Relaxed crystal structures

Hg7Zn8SnS16 (P1), relaxed in r2SCANh:
{"group": "P1", "cell": {"a": 9.021, "b": 9.089, "c": 10.446, "alpha": 114.45, "beta": 75.28, "gamma": 109.64}, "sites": [["Sn", "1a", 0.6106, 0.6173, 0.8826], ["Hg", "1a", 0.1261, 0.1213, 0.3673], ["Hg", "1a", 0.7276, 0.7434, 0.2509], ["Hg", "1a", 0.2514, 0.2652, 0.7426], ["Hg", "1a", 0.8703, 0.8742, 0.6272], ["Hg", "1a", 0.3646, 0.3747, 0.1305], ["Hg", "1a", 0.998, -0.0019, 0.0005], ["Hg", "1a", 0.4988, 0.525, 0.5176], ["Zn", "1a", 0.5612, 0.0756, 0.1913], ["Zn", "1a", 0.0682, 0.5561, 0.6821], ["Zn", "1a", 0.7016, 0.1747, 0.5522], ["Zn", "1a", 0.188, 0.6975, 0.065], ["Zn", "1a", 0.8274, 0.3, 0.9321], ["Zn", "1a", 0.3133, 0.8126, 0.4366], ["Zn", "1a", 0.9432, 0.4346, 0.309], ["Zn", "1a", 0.4345, 0.9532, 0.8183], ["S", "1a", 0.4197, 0.8821, 1.0092], ["S", "1a", 0.4084, 0.2699, 0.3027], ["S", "1a", 0.9561, 0.3323, 0.4828], ["S", "1a", 0.9015, 0.7352, 0.7855], ["S", "1a", 0.5716, 0.9579, 0.3589], ["S", "1a", 0.5454, 0.3642, 0.6527], ["S", "1a", 0.0793, 0.4647, 0.8619], ["S", "1a", 0.0136, 0.8684, 0.1658], ["S", "1a", 0.7024, 0.0813, 0.735], ["S", "1a", 0.6623, 0.4786, 0.0318], ["S", "1a", 0.201, 0.5886, 0.2361], ["S", "1a", 0.1546, 0.9994, 0.5382], ["S", "1a", 0.8276, 0.2061, 0.1127], ["S", "1a", 0.7831, 0.622, 0.4096], ["S", "1a", 0.3242, 0.72, 0.618], ["S", "1a", 0.2729, 0.1369, 0.9089]]}

PbHg7Zn8S16 (P1), relaxed in r2SCANh:
{"group": "P1", "cell": {"a": 9.061, "b": 9.058, "c": 10.494, "alpha": 114.67, "beta": 75.47, "gamma": 109.27}, "sites": [["Pb", "1a", 0.6215, 0.6327, 0.8854], ["Hg", "1a", 0.1254, 0.1224, 0.3692], ["Hg", "1a", 0.7306, 0.745, 0.2549], ["Hg", "1a", 0.2491, 0.2617, 0.7452], ["Hg", "1a", 0.8736, 0.8787, 0.6268], ["Hg", "1a", 0.366, 0.3772, 0.1311], ["Hg", "1a", 1.0029, 0.0009, 0.0016], ["Hg", "1a", 0.5028, 0.5178, 0.5121], ["Zn", "1a", 0.5588, 0.0698, 0.1896], ["Zn", "1a", 0.0723, 0.5539, 0.6797], ["Zn", "1a", 0.697, 0.1756, 0.5544], ["Zn", "1a", 0.1818, 0.692, 0.0651], ["Zn", "1a", 0.8229, 0.2987, 0.9339], ["Zn", "1a", 0.3131, 0.8101, 0.4361], ["Zn", "1a", 0.9411, 0.4309, 0.3091], ["Zn", "1a", 0.4334, 0.9468, 0.8156], ["S", "1a", 0.4176, 0.8697, 1.0053], ["S", "1a", 0.4058, 0.2633, 0.2988], ["S", "1a", 0.9522, 0.3299, 0.4839], ["S", "1a", 0.9209, 0.7457, 0.7797], ["S", "1a", 0.5699, 0.9562, 0.3593], ["S", "1a", 0.5378, 0.3622, 0.6532], ["S", "1a", 0.0747, 0.4605, 0.8617], ["S", "1a", 0.0134, 0.8685, 0.1664], ["S", "1a", 0.6994, 0.0799, 0.7357], ["S", "1a", 0.6594, 0.4784, 0.0409], ["S", "1a", 0.1974, 0.5855, 0.2365], ["S", "1a", 0.1559, 0.999, 0.5365], ["S", "1a", 0.8247, 0.2018, 0.1125], ["S", "1a", 0.7846, 0.622, 0.4118], ["S", "1a", 0.3272, 0.7143, 0.6139], ["S", "1a", 0.2765, 0.1355, 0.9099]]}

Hg8Zn7BeS16 (P1), relaxed in r2SCANh:
{"group": "P1", "cell": {"a": 8.913, "b": 8.913, "c": 10.435, "alpha": 114.73, "beta": 75.47, "gamma": 108.33}, "sites": [["Hg", "1a", 0.6241, 0.626, 0.8755], ["Hg", "1a", 0.1328, 0.1165, 0.3667], ["Hg", "1a", 0.7472, 0.7512, 0.2457], ["Hg", "1a", 0.2533, 0.2429, 0.7466], ["Hg", "1a", 0.8756, 0.8663, 0.6191], ["Hg", "1a", 0.3794, 0.3603, 0.1201], ["Hg", "1a", 0.9909, -0.0067, -0.002], ["Hg", "1a", 0.5028, 0.4865, 0.4901], ["Be", "1a", 0.5673, 0.0499, 0.1799], ["Zn", "1a", 0.0721, 0.5473, 0.6786], ["Zn", "1a", 0.6947, 0.1743, 0.5495], ["Zn", "1a", 0.1987, 0.6752, 0.057], ["Zn", "1a", 0.8166, 0.2957, 0.93], ["Zn", "1a", 0.321, 0.7979, 0.4258], ["Zn", "1a", 0.94, 0.4189, 0.302], ["Zn", "1a", 0.4454, 0.924, 0.8073], ["S", "1a", 0.4585, 0.8407, 0.9961], ["S", "1a", 0.4219, 0.223, 0.2738], ["S", "1a", 0.9551, 0.3223, 0.4789], ["S", "1a", 0.9093, 0.7361, 0.7795], ["S", "1a", 0.5742, 0.9579, 0.3449], ["S", "1a", 0.5359, 0.3674, 0.6592], ["S", "1a", 0.0773, 0.4493, 0.859], ["S", "1a", 0.0341, 0.862, 0.1552], ["S", "1a", 0.7005, 0.0738, 0.7286], ["S", "1a", 0.659, 0.4891, 0.0316], ["S", "1a", 0.2018, 0.5673, 0.2303], ["S", "1a", 0.16, 0.988, 0.5316], ["S", "1a", 0.8064, 0.1888, 0.111], ["S", "1a", 0.7841, 0.6147, 0.4018], ["S", "1a", 0.3308, 0.698, 0.6048], ["S", "1a", 0.2778, 0.1083, 0.9076]]}

Hg7CdZn8S16 (P1), relaxed in r2SCANh:
{"group": "P1", "cell": {"a": 8.958, "b": 8.957, "c": 10.508, "alpha": 114.77, "beta": 75.45, "gamma": 108.19}, "sites": [["Cd", "1a", 0.6276, 0.622, 0.8733], ["Hg", "1a", 0.124, 0.1264, 0.3758], ["Hg", "1a", 0.7495, 0.7512, 0.2502], ["Hg", "1a", 0.249, 0.2512, 0.7511], ["Hg", "1a", 0.874, 0.8764, 0.6257], ["Hg", "1a", 0.374, 0.376, 0.1257], ["Hg", "1a", 0.999, 0.001, 0.0006], ["Hg", "1a", 0.4991, 0.5009, 0.5004], ["Zn", "1a", 0.5668, 0.0555, 0.1833], ["Zn", "1a", 0.0676, 0.5571, 0.6844], ["Zn", "1a", 0.6918, 0.1815, 0.5592], ["Zn", "1a", 0.1939, 0.6824, 0.059], ["Zn", "1a", 0.8173, 0.3069, 0.9347], ["Zn", "1a", 0.3174, 0.8067, 0.4345], ["Zn", "1a", 0.9424, 0.4318, 0.3093], ["Zn", "1a", 0.4425, 0.9311, 0.8103], ["S", "1a", 0.4517, 0.8299, 0.9853], ["S", "1a", 0.4066, 0.2467, 0.2867], ["S", "1a", 0.9489, 0.3329, 0.4869], ["S", "1a", 0.9055, 0.7465, 0.787], ["S", "1a", 0.5741, 0.9577, 0.3617], ["S", "1a", 0.5316, 0.3727, 0.6625], ["S", "1a", 0.0742, 0.4581, 0.862], ["S", "1a", 0.0321, 0.872, 0.1617], ["S", "1a", 0.6989, 0.083, 0.737], ["S", "1a", 0.6562, 0.4973, 0.0362], ["S", "1a", 0.1992, 0.583, 0.2369], ["S", "1a", 0.1564, 0.9972, 0.5372], ["S", "1a", 0.824, 0.2078, 0.1119], ["S", "1a", 0.7814, 0.6222, 0.4117], ["S", "1a", 0.3242, 0.7078, 0.612], ["S", "1a", 0.2815, 0.1214, 0.9119]]}

SrHg7Zn8S16 (P1), relaxed in r2SCANh:
{"group": "P1", "cell": {"a": 9.05, "b": 9.05, "c": 10.529, "alpha": 114.69, "beta": 75.57, "gamma": 108.88}, "sites": [["Sr", "1a", 0.6174, 0.641, 0.888], ["Hg", "1a", 0.1234, 0.123, 0.3711], ["Hg", "1a", 0.7343, 0.7417, 0.2544], ["Hg", "1a", 0.2489, 0.2576, 0.7428], ["Hg", "1a", 0.8761, 0.8792, 0.6273], ["Hg", "1a", 0.369, 0.3771, 0.1303], ["Hg", "1a", 1.0056, -0.0001, -0.0005], ["Hg", "1a", 0.5044, 0.5109, 0.509], ["Zn", "1a", 0.56, 0.0699, 0.1909], ["Zn", "1a", 0.0741, 0.5557, 0.6801], ["Zn", "1a", 0.6951, 0.1748, 0.5537], ["Zn", "1a", 0.18, 0.689, 0.0649], ["Zn", "1a", 0.8211, 0.299, 0.9354], ["Zn", "1a", 0.3149, 0.8084, 0.435], ["Zn", "1a", 0.9414, 0.4298, 0.3093], ["Zn", "1a", 0.4346, 0.9452, 0.8128], ["S", "1a", 0.4216, 0.8637, 1.0026], ["S", "1a", 0.4036, 0.2592, 0.2967], ["S", "1a", 0.9514, 0.3304, 0.4852], ["S", "1a", 0.9257, 0.7498, 0.779], ["S", "1a", 0.5716, 0.9538, 0.3577], ["S", "1a", 0.5341, 0.3582, 0.6513], ["S", "1a", 0.0744, 0.4588, 0.8615], ["S", "1a", 0.0157, 0.8695, 0.1661], ["S", "1a", 0.6998, 0.0798, 0.7356], ["S", "1a", 0.6584, 0.4792, 0.0434], ["S", "1a", 0.1976, 0.5841, 0.2362], ["S", "1a", 0.1564, 0.997, 0.5343], ["S", "1a", 0.8251, 0.2007, 0.1125], ["S", "1a", 0.7854, 0.6219, 0.4132], ["S", "1a", 0.3296, 0.7117, 0.6119], ["S", "1a", 0.2785, 0.1348, 0.91]]}

CaHg7Zn8S16 (P1), relaxed in r2SCANh:
{"group": "P1", "cell": {"a": 9.01, "b": 9.009, "c": 10.508, "alpha": 114.64, "beta": 75.51, "gamma": 108.65}, "sites": [["Ca", "1a", 0.6206, 0.6315, 0.8793], ["Hg", "1a", 0.1241, 0.1247, 0.3729], ["Hg", "1a", 0.7397, 0.7449, 0.251], ["Hg", "1a", 0.2491, 0.2552, 0.7467], ["Hg", "1a", 0.875, 0.8771, 0.6264], ["Hg", "1a", 0.3718, 0.3777, 0.1278], ["Hg", "1a", 1.0007, -0.0007, -0.0007], ["Hg", "1a", 0.502, 0.507, 0.506], ["Zn", "1a", 0.5625, 0.0644, 0.1879], ["Zn", "1a", 0.0717, 0.5565, 0.6818], ["Zn", "1a", 0.6941, 0.1768, 0.5554], ["Zn", "1a", 0.1858, 0.6872, 0.0627], ["Zn", "1a", 0.8195, 0.3023, 0.9349], ["Zn", "1a", 0.3158, 0.808, 0.4349], ["Zn", "1a", 0.942, 0.4311, 0.3092], ["Zn", "1a", 0.4375, 0.94, 0.8124], ["S", "1a", 0.4353, 0.8489, 0.9952], ["S", "1a", 0.4054, 0.2549, 0.2923], ["S", "1a", 0.9508, 0.3315, 0.4858], ["S", "1a", 0.9151, 0.7461, 0.7826], ["S", "1a", 0.5727, 0.9555, 0.3593], ["S", "1a", 0.534, 0.3637, 0.6561], ["S", "1a", 0.0746, 0.4587, 0.8619], ["S", "1a", 0.0227, 0.8709, 0.1645], ["S", "1a", 0.6996, 0.0807, 0.736], ["S", "1a", 0.658, 0.4874, 0.0373], ["S", "1a", 0.1983, 0.5839, 0.2367], ["S", "1a", 0.1563, 0.9973, 0.536], ["S", "1a", 0.8247, 0.2043, 0.1124], ["S", "1a", 0.7835, 0.622, 0.4117], ["S", "1a", 0.3274, 0.7104, 0.6121], ["S", "1a", 0.2787, 0.1286, 0.9114]]}

MgHg7Zn8S16 (P1), relaxed in r2SCANh:
{"group": "P1", "cell": {"a": 8.935, "b": 8.932, "c": 10.48, "alpha": 114.75, "beta": 75.41, "gamma": 108.2}, "sites": [["Mg", "1a", 0.6286, 0.6205, 0.8725], ["Hg", "1a", 0.1232, 0.1256, 0.3756], ["Hg", "1a", 0.7492, 0.7498, 0.2472], ["Hg", "1a", 0.2523, 0.2524, 0.7521], ["Hg", "1a", 0.8741, 0.8747, 0.6258], ["Hg", "1a", 0.3761, 0.376, 0.1252], ["Hg", "1a", 0.9962, -0.0016, -0.0021], ["Hg", "1a", 0.4986, 0.4995, 0.5025], ["Zn", "1a", 0.5671, 0.0539, 0.1819], ["Zn", "1a", 0.0659, 0.5574, 0.6851], ["Zn", "1a", 0.6914, 0.1827, 0.5601], ["Zn", "1a", 0.1963, 0.6824, 0.0581], ["Zn", "1a", 0.8165, 0.3084, 0.9342], ["Zn", "1a", 0.3175, 0.8068, 0.4347], ["Zn", "1a", 0.9425, 0.4322, 0.3085], ["Zn", "1a", 0.443, 0.9291, 0.8107], ["S", "1a", 0.4572, 0.824, 0.9823], ["S", "1a", 0.4074, 0.2466, 0.2868], ["S", "1a", 0.9487, 0.3332, 0.4865], ["S", "1a", 0.8961, 0.7406, 0.7886], ["S", "1a", 0.5743, 0.9588, 0.3624], ["S", "1a", 0.5359, 0.3802, 0.6695], ["S", "1a", 0.0747, 0.458, 0.8619], ["S", "1a", 0.0335, 0.8718, 0.1605], ["S", "1a", 0.6987, 0.0826, 0.7369], ["S", "1a", 0.6556, 0.5005, 0.0298], ["S", "1a", 0.1998, 0.5831, 0.2369], ["S", "1a", 0.1567, 0.9983, 0.5388], ["S", "1a", 0.8236, 0.2087, 0.111], ["S", "1a", 0.7804, 0.6222, 0.4102], ["S", "1a", 0.3229, 0.7072, 0.6124], ["S", "1a", 0.2806, 0.1189, 0.9127]]}
